Relaxed structures: I41/amd TaBO4(100) on P4mm BaTiO3(110)

2 cells of TaBO4(100) on 3 of BaTiO3(110), with [001] along [1-10]; the film is strained by +2.5% and −2.4% in the plane and −0.4% along its normal. The learned potential PET-MAD placed the film on the substrate, for up to three pairs of terminations. DFT then relaxed up to 6 Å on each side of the interface, with the rest of the substrate held and the rest of the film rigid, and the same atoms of each slab alone.

The strained slab of I41/amd TaBO4(100) alone (24 B, 96 O and 24 Ta atoms), relaxed in r2SCAN+rVV10:
144
Lattice="0 5.6231 0 -12.1137 0 0 0 0 30.72" pbc="T T F"
O -7.123 4.005 6.569
O -1.066 4.005 6.569
O -10.149 4.795 6.569
O -4.092 4.795 6.57
O -8.186 0.506 7.488
O -6.059 0.507 7.484
O -2.129 0.506 7.488
O -0.002 0.506 7.484
O -11.214 2.67 7.484
O -9.087 2.671 7.488
O -5.157 2.67 7.484
O -3.03 2.671 7.488
B -10.151 3.727 7.503
B -4.094 3.727 7.503
B -7.122 5.073 7.503
B -1.065 5.073 7.503
Ta -10.151 0.793 7.678
Ta -4.094 0.794 7.678
Ta -7.122 2.383 7.678
Ta -1.065 2.383 7.678
O -7.118 4.174 8.778
O -1.062 4.174 8.778
O -10.154 4.627 8.778
O -4.097 4.627 8.778
O -10.15 1.283 9.614
O -4.093 1.283 9.614
O -7.122 1.895 9.613
O -1.065 1.895 9.614
B -7.125 0.902 10.737
B -1.068 0.902 10.737
B -10.148 2.276 10.737
B -4.091 2.276 10.737
O -11.245 3.253 10.738
O -9.057 3.259 10.731
O -5.188 3.252 10.738
O -3.001 3.259 10.731
Ta -7.122 3.711 10.732
Ta -1.065 3.711 10.732
Ta -10.151 5.09 10.732
Ta -4.094 5.09 10.732
O -12.085 5.548 10.738
O -8.215 5.542 10.731
O -6.028 5.548 10.738
O -2.158 5.542 10.731
O -10.134 1.313 11.839
O -4.077 1.313 11.839
O -7.138 1.865 11.838
O -1.081 1.865 11.838
O -7.113 4.124 12.705
O -1.056 4.124 12.705
O -10.16 4.677 12.705
O -4.103 4.677 12.705
O -12.095 0.456 13.813
O -8.219 0.452 13.818
O -6.038 0.456 13.813
O -2.162 0.452 13.818
Ta -10.151 0.887 13.817
Ta -4.094 0.887 13.817
Ta -7.12 2.291 13.816
Ta -1.063 2.291 13.816
O -11.235 2.723 13.814
O -9.054 2.724 13.82
O -5.178 2.723 13.814
O -2.997 2.724 13.82
B -10.152 3.711 13.816
B -4.095 3.711 13.816
B -7.121 5.091 13.816
B -1.064 5.091 13.816
O -7.106 4.125 14.927
O -1.049 4.125 14.927
O -10.166 4.676 14.926
O -4.109 4.676 14.926
O -10.141 1.312 15.793
O -4.084 1.312 15.793
O -7.132 1.865 15.793
O -1.075 1.865 15.793
B -7.123 0.899 16.904
B -1.067 0.899 16.904
B -10.149 2.28 16.904
B -4.093 2.28 16.904
O -11.248 3.263 16.906
O -9.067 3.268 16.901
O -5.191 3.263 16.906
O -3.01 3.268 16.901
Ta -7.123 3.699 16.905
Ta -1.066 3.699 16.905
Ta -10.149 5.103 16.904
Ta -4.092 5.103 16.904
O -12.082 5.536 16.908
O -8.206 5.535 16.902
O -6.025 5.536 16.908
O -2.149 5.535 16.902
O -10.134 1.313 18.014
O -4.077 1.313 18.014
O -7.138 1.865 18.014
O -1.081 1.865 18.014
O -7.113 4.124 18.881
O -1.056 4.124 18.881
O -10.16 4.677 18.881
O -4.103 4.677 18.881
O -12.087 0.448 19.983
O -8.214 0.442 19.984
O -6.03 0.448 19.983
O -2.157 0.442 19.984
Ta -10.149 0.896 19.992
Ta -4.093 0.896 19.992
Ta -7.123 2.281 19.991
Ta -1.066 2.281 19.991
O -11.242 2.73 19.983
O -9.059 2.735 19.986
O -5.185 2.73 19.983
O -3.002 2.735 19.986
B -10.153 3.713 19.987
B -4.096 3.713 19.987
B -7.119 5.088 19.987
B -1.062 5.088 19.987
O -7.118 4.104 21.106
O -1.062 4.104 21.106
O -10.152 4.697 21.106
O -4.095 4.697 21.106
O -10.151 1.354 21.941
O -4.094 1.354 21.941
O -7.121 1.822 21.941
O -1.064 1.822 21.941
Ta -7.122 3.593 23.04
Ta -1.065 3.593 23.04
Ta -10.15 5.206 23.039
Ta -4.093 5.206 23.039
B -7.122 0.913 23.232
B -1.065 0.913 23.232
B -10.15 2.263 23.233
B -4.093 2.263 23.233
O -11.218 3.311 23.238
O -9.084 3.313 23.235
O -5.161 3.311 23.238
O -3.027 3.313 23.235
O -12.111 5.489 23.239
O -8.188 5.489 23.236
O -6.055 5.489 23.239
O -2.131 5.489 23.236
O -10.148 1.203 24.165
O -4.091 1.203 24.165
O -7.122 1.975 24.164
O -1.065 1.975 24.164
